Relaxed surfaces of Ba2Pd8As (Amm2)

Miller indices refer to the conventional cell with roughly a = 4.4 Å, b = 18.5 Å, c = 5.5 Å. A slab's termination, or an adsorbate's site, needn't be the most stable one. Unless it was free, the lattice is the bulk crystal's, which may come from another functional.

A (010) slab (1 As, 2 Ba and 8 Pd atoms), relaxed in RPBE with the first 6 atoms held:
11
Lattice="4.4823 0 0 0 5.5266 0 0 0 23.0148" pbc="T T F"
Pd 2.241 2.805 6.732
Ba 0 5.517 6.792
Pd 0 2.744 8.317
Pd 2.241 1.368 9.161
Pd 2.241 4.131 9.179
Pd 0 5.514 9.951
Ba 0 2.733 11.641
Pd 2.241 5.513 11.643
Pd 0 5.49 13.557
As 2.241 4.427 13.841
Pd 2.241 1.847 13.88

A (010) slab (1 As, 2 Ba and 8 Pd atoms), relaxed in RPBE with the first 5 atoms held:
11
Lattice="4.4823 0 0 0 5.5266 0 0 0 23.0148" pbc="T T F"
Pd 2.241 1.896 6.633
As 2.241 4.447 6.652
Pd 0 5.521 6.934
Pd 2.241 0.028 8.825
Ba 0 2.762 8.929
Pd 0 0.015 10.545
Pd 2.241 4.161 11.318
Pd 2.241 1.387 11.374
Pd 0 2.778 12.195
Ba 0 0.022 13.712
Pd 2.241 2.85 13.776

A (010) slab with C added as an adsorbate (2 As, 4 Ba, 1 C and 16 Pd atoms), relaxed in RPBE with the first 12 atoms held:
23
Lattice="4.4823 5.5266 0 -4.4823 5.5266 0 0 0 23.0148" pbc="T T F"
Pd -2.241 2.805 6.732
Pd 2.241 2.805 6.732
Ba 0 5.517 6.792
Ba 0 11.044 6.792
Pd 0 2.744 8.317
Pd 0 8.271 8.317
Pd -2.241 4.131 9.179
Pd 2.241 4.131 9.179
Pd -2.241 6.894 9.161
Pd 2.241 6.894 9.161
Pd 0 5.514 9.951
Pd 0 11.041 9.951
Ba -0.045 2.741 11.615
Pd 2.222 5.477 11.637
Pd -2.221 5.588 11.632
Ba 0.086 8.238 11.693
Pd -4.438 5.496 13.396
C -2.396 5.291 13.619
Pd -0.054 5.352 13.603
As 2.256 4.395 13.845
Pd -2.269 7.345 13.898
Pd 2.26 6.977 14.116
As -1.847 3.824 14.651

A (010) slab with C added as an adsorbate (2 As, 4 Ba, 1 C and 16 Pd atoms), relaxed in RPBE with the first 12 atoms held:
23
Lattice="4.4823 5.5266 0 -4.4823 5.5266 0 0 0 23.0148" pbc="T T F"
Pd -2.241 2.805 6.732
Pd 2.241 2.805 6.732
Ba 0 5.517 6.792
Ba 0 11.044 6.792
Pd 0 2.744 8.317
Pd 0 8.271 8.317
Pd -2.241 4.131 9.179
Pd 2.241 4.131 9.179
Pd -2.241 6.894 9.161
Pd 2.241 6.894 9.161
Pd 0 5.514 9.951
Pd 0 11.041 9.951
Pd 2.241 5.458 11.646
Pd -2.241 5.598 11.618
Ba -0.073 2.712 11.666
Ba 0.073 8.238 11.666
Pd -0.092 5.383 13.525
Pd 0.092 10.909 13.525
C -2.241 5.299 13.604
As 2.241 4.372 13.853
Pd -2.241 7.354 13.88
Pd 2.241 6.928 14.11
As -2.241 3.768 14.682

A (010) slab with C added as an adsorbate (2 As, 4 Ba, 1 C and 16 Pd atoms), relaxed in RPBE with the first 10 atoms held:
23
Lattice="4.4823 5.5266 0 -4.4823 5.5266 0 0 0 23.0148" pbc="T T F"
Pd -2.241 7.422 6.633
Pd 2.241 7.422 6.633
As -2.241 4.447 6.652
As 2.241 4.447 6.652
Pd 0 5.521 6.934
Pd 0 11.047 6.934
Pd -2.241 5.555 8.825
Pd 2.241 5.555 8.825
Ba 0 2.762 8.929
Ba 0 8.288 8.929
Pd 0 0.062 10.57
Pd 0 5.51 10.56
Pd -2.284 4.171 11.361
Pd 2.284 4.171 11.361
Pd -2.198 6.901 11.412
Pd 2.197 6.9 11.412
Pd 0 2.786 12.063
Pd 0 8.326 12.371
Ba -0.001 5.717 13.806
Ba -0.001 10.939 13.817
Pd -1.966 2.828 13.875
Pd 1.965 2.828 13.875
C 0 2.79 14.024

A (010) slab (2 As, 4 Ba and 16 Pd atoms), relaxed in RPBE with the first 12 atoms held:
22
Lattice="4.4823 5.5266 0 -4.4823 5.5266 0 0 0 23.0148" pbc="T T F"
Pd -2.241 2.805 6.732
Pd 2.241 2.805 6.732
Ba 0 5.517 6.792
Ba 0 11.044 6.792
Pd 0 2.744 8.317
Pd 0 8.271 8.317
Pd -2.241 4.131 9.179
Pd 2.241 4.131 9.179
Pd -2.241 6.894 9.161
Pd 2.241 6.894 9.161
Pd 0 5.514 9.951
Pd 0 11.041 9.951
Ba -0.002 2.745 11.641
Pd -2.244 5.519 11.642
Pd 2.233 5.528 11.641
Ba -0.013 8.264 11.645
Pd 0.007 11.027 13.547
Pd -0.027 5.503 13.575
As -2.251 4.415 13.83
As 2.232 4.464 13.848
Pd -2.259 7.408 13.876
Pd 2.233 7.367 13.881

A (010) slab with O added as an adsorbate (2 As, 4 Ba, 1 O and 16 Pd atoms), relaxed in RPBE with the first 10 atoms held:
23
Lattice="4.4823 5.5266 0 -4.4823 5.5266 0 0 0 23.0148" pbc="T T F"
Pd -2.241 7.422 6.633
Pd 2.241 7.422 6.633
As -2.241 4.447 6.652
As 2.241 4.447 6.652
Pd 0 5.521 6.934
Pd 0 11.047 6.934
Pd -2.241 5.555 8.825
Pd 2.241 5.555 8.825
Ba 0 2.762 8.929
Ba 0 8.288 8.929
Pd 0.009 0.036 10.601
Pd -0.008 5.562 10.597
Pd 2.241 4.139 11.244
Pd -2.24 4.154 11.32
Pd -2.24 6.88 11.432
Pd 2.24 6.903 11.362
Pd -0.01 2.744 12.156
Pd 0.01 8.275 12.157
Pd -2.241 2.89 13.744
Pd 2.241 2.869 13.681
Ba 0.153 5.518 13.993
Ba 4.327 5.519 13.997
O 2.239 4.459 14.883

A (010) slab with O added as an adsorbate (2 As, 4 Ba, 1 O and 16 Pd atoms), relaxed in RPBE with the first 10 atoms held:
23
Lattice="4.4823 5.5266 0 -4.4823 5.5266 0 0 0 23.0148" pbc="T T F"
Pd -2.241 7.422 6.633
Pd 2.241 7.422 6.633
As -2.241 4.447 6.652
As 2.241 4.447 6.652
Pd 0 5.521 6.934
Pd 0 11.047 6.934
Pd -2.241 5.555 8.825
Pd 2.241 5.555 8.825
Ba 0 2.762 8.929
Ba 0 8.288 8.929
Pd 0 5.612 10.617
Pd 0 11.002 10.619
Pd -2.163 4.161 11.319
Pd 2.163 4.161 11.319
Pd -2.316 6.909 11.37
Pd 2.316 6.909 11.37
Pd 0 8.315 11.882
Pd 0 2.79 12.417
Pd -2.066 8.359 13.756
Pd 2.066 8.359 13.756
Ba 0 5.787 13.889
Ba 0 10.871 13.891
O 0 8.33 14.585

A (010) slab (2 As, 4 Ba and 16 Pd atoms), relaxed in r2SCAN with the first 10 atoms held:
22
Lattice="4.3924 0 0 0 5.4285 0 0 0 32.05" pbc="T T F"
Ba 0 2.715 12.733
Pd 2.196 0.035 12.82
Pd 0 0.04 14.957
Pd 2.196 1.883 14.957
As 2.196 4.346 14.957
Pd 2.196 0.035 17.093
Ba 0 2.715 17.18
Pd 0 5.417 18.784
Pd 2.196 4.055 19.54
Pd 2.196 1.341 19.567
Ba 0 0.017 8.024
Pd 2.196 2.757 8
Pd 0 2.725 9.542
Pd 2.196 1.371 10.376
Pd 2.196 4.088 10.387
Pd 0 0.009 11.147
Pd 0 2.71 20.334
Ba 0 0.004 22.002
Pd 2.196 2.752 21.995
Pd 0 2.739 23.838
As 2.196 1.678 24.166
Pd 2.196 4.571 24.17

A (151) slab (5 As, 10 Ba and 40 Pd atoms), relaxed in r2SCAN with the first 16 atoms held:
55
Lattice="6.983 0 0 3.4157 12.5456 0 0 0 27.8285" pbc="T T F"
Pd 7.627 6.295 11.766
Pd 6.282 3.874 11.889
Ba 2.763 3.952 11.932
As 2.65 0.463 12.422
Pd 5.187 6.27 12.904
Pd 8.371 11.74 13.789
Ba 7.636 8.593 13.911
Pd 4.172 8.641 13.985
Pd 2.754 6.261 14.065
Pd 7.297 5.128 14.174
Pd 5.557 11.367 14.191
Pd 4.864 3.971 14.269
Pd 3.519 1.551 14.391
Ba 6.983 1.629 14.434
As 3.302 10.686 14.924
Pd 2.424 3.946 15.407
Pd 3.791 11.094 8.076
Ba 2.745 0.689 8.78
Pd 3.48 3.913 8.979
Pd 8.344 10.837 9.109
Pd 6.218 0.653 9.218
Ba 5.611 6.406 9.165
Pd 3.357 8.722 9.283
Pd 5.82 9.916 9.26
Pd 7.751 3.791 9.533
Pd 2.086 6.219 9.456
As 5.49 2.848 9.808
Pd 7.913 8.585 10.413
Pd 0.792 1.542 11.291
Pd 5.501 8.542 11.526
Ba 3.424 10.916 11.47
Pd 6.95 11.003 11.482
Pd 4.888 1.212 11.675
Pd 3.085 7.46 11.673
Pd 5.595 9.433 16.32
Ba 4.821 6.28 16.378
Pd 8.44 6.334 16.482
Pd 4.556 2.816 16.648
Pd 7.032 4.009 16.626
Pd 2.829 9.022 16.685
Pd 2.138 1.7 16.849
Pd 4.169 11.776 16.894
Ba 7.65 11.863 16.87
As 7.503 8.372 17.394
Pd 6.677 1.675 17.91
Pd 5.54 4.03 18.889
Pd 6.896 6.555 18.876
Pd 2.802 7.152 18.853
Pd 4.233 1.515 18.979
Pd 1.778 0.363 19.132
Ba 2.046 3.9 19.158
Pd 8.472 9.542 19.211
Pd 9.634 11.938 19.208
Ba 4.934 9.617 19.509
As 4.718 6.067 19.806

A (011) slab (4 As, 8 Ba and 32 Pd atoms), relaxed in r2SCAN with the first 14 atoms held:
44
Lattice="8.7848 0 0 0 9.5858 0 0 0 26.2127" pbc="T T F"
Pd 2.196 9.35 11.68
Pd 6.589 9.35 11.68
Ba 0 2.132 11.847
Ba 4.392 2.132 11.847
Pd 2.196 4.776 12.465
Pd 6.589 4.776 12.465
Ba 0 7.454 13.106
Ba 4.392 7.454 13.106
As 2.196 0.462 14.041
As 6.589 0.462 14.041
Pd 0 4.436 13.985
Pd 4.392 4.436 13.985
Pd 2.196 2.828 14.508
Pd 6.589 2.828 14.508
Ba 0 5.959 8.088
As 2.197 8.572 8.91
As 6.588 8.572 8.91
Pd 0 2.655 8.955
Pd 4.392 3.011 8.968
Pd 2.327 1.318 9.361
Pd 6.458 1.318 9.361
Pd 2.114 4.035 9.839
Pd 6.67 4.035 9.839
Pd 0 9.184 9.814
Pd 4.392 8.756 9.947
Pd 4.392 5.251 10.508
Pd 2.189 6.792 10.515
Pd 6.596 6.792 10.515
Pd 0 5.172 10.959
Pd 2.166 5.582 15.064
Pd 6.618 5.582 15.064
Pd 0 0.625 15.213
Pd 4.392 0.848 15.161
Pd 2.212 8.335 15.724
Pd 6.573 8.335 15.724
Pd 4.392 6.695 16.158
Pd 0 6.897 16.246
Pd 2.207 1.295 16.787
Pd 6.578 1.295 16.787
Ba 0 3.773 16.951
Ba 4.392 3.76 17.004
Pd 2.204 6.389 17.637
Pd 6.581 6.389 17.637
Ba 4.392 8.899 18.118

A (131) slab (4 As, 8 Ba and 32 Pd atoms), relaxed in r2SCAN with the first 19 atoms held:
44
Lattice="6.983 0 0 0.6528 10.524 0 0 0 27.3647" pbc="T T F"
Pd 3.498 2.747 11.553
Pd 2.061 5.18 11.577
Ba 5.526 5.266 11.6
Pd 0.684 2.481 12.032
Pd 0.967 7.748 11.994
Ba 3.416 10.244 12.419
Pd 6.934 10.308 12.48
As 5.413 1.993 12.906
Pd 5.517 8.015 13.123
Pd 3.077 6.94 13.499
Pd 0.644 5.84 13.866
Pd 0.735 1.085 14.536
Pd 6.282 3.518 14.56
Ba 2.763 3.604 14.583
Pd 4.904 0.819 15.015
Pd 5.187 6.086 14.977
Ba 0.653 8.582 15.402
Pd 4.172 8.647 15.463
As 2.65 0.332 15.889
Pd 6.284 9.051 8.079
Ba 1.46 6.844 8.37
Pd 4.871 6.817 8.713
Pd 6.286 4.484 8.752
Pd 3.77 9.445 9.042
Ba 5.447 1.417 9.297
Pd 3.551 4.481 9.31
Pd 1.99 1.326 9.697
As 1.298 3.614 9.851
Pd 1.274 9.567 9.998
Pd 5.812 8.626 10.604
Pd 3.32 7.458 10.809
Pd 2.827 6.369 16.157
Pd 0.335 5.263 16.407
Pd 4.87 4.304 16.913
Pd 3.613 1.931 17.402
Pd 5.524 9.983 17.562
Ba 7.079 1.935 17.743
Pd 2.66 9.45 17.776
Pd 2.36 4.406 17.979
Pd 1.316 6.981 18.313
Ba 4.705 6.992 18.688
As 7.439 9.141 18.756
Pd 6.807 4.766 18.937
Pd 4.442 3.546 19.393
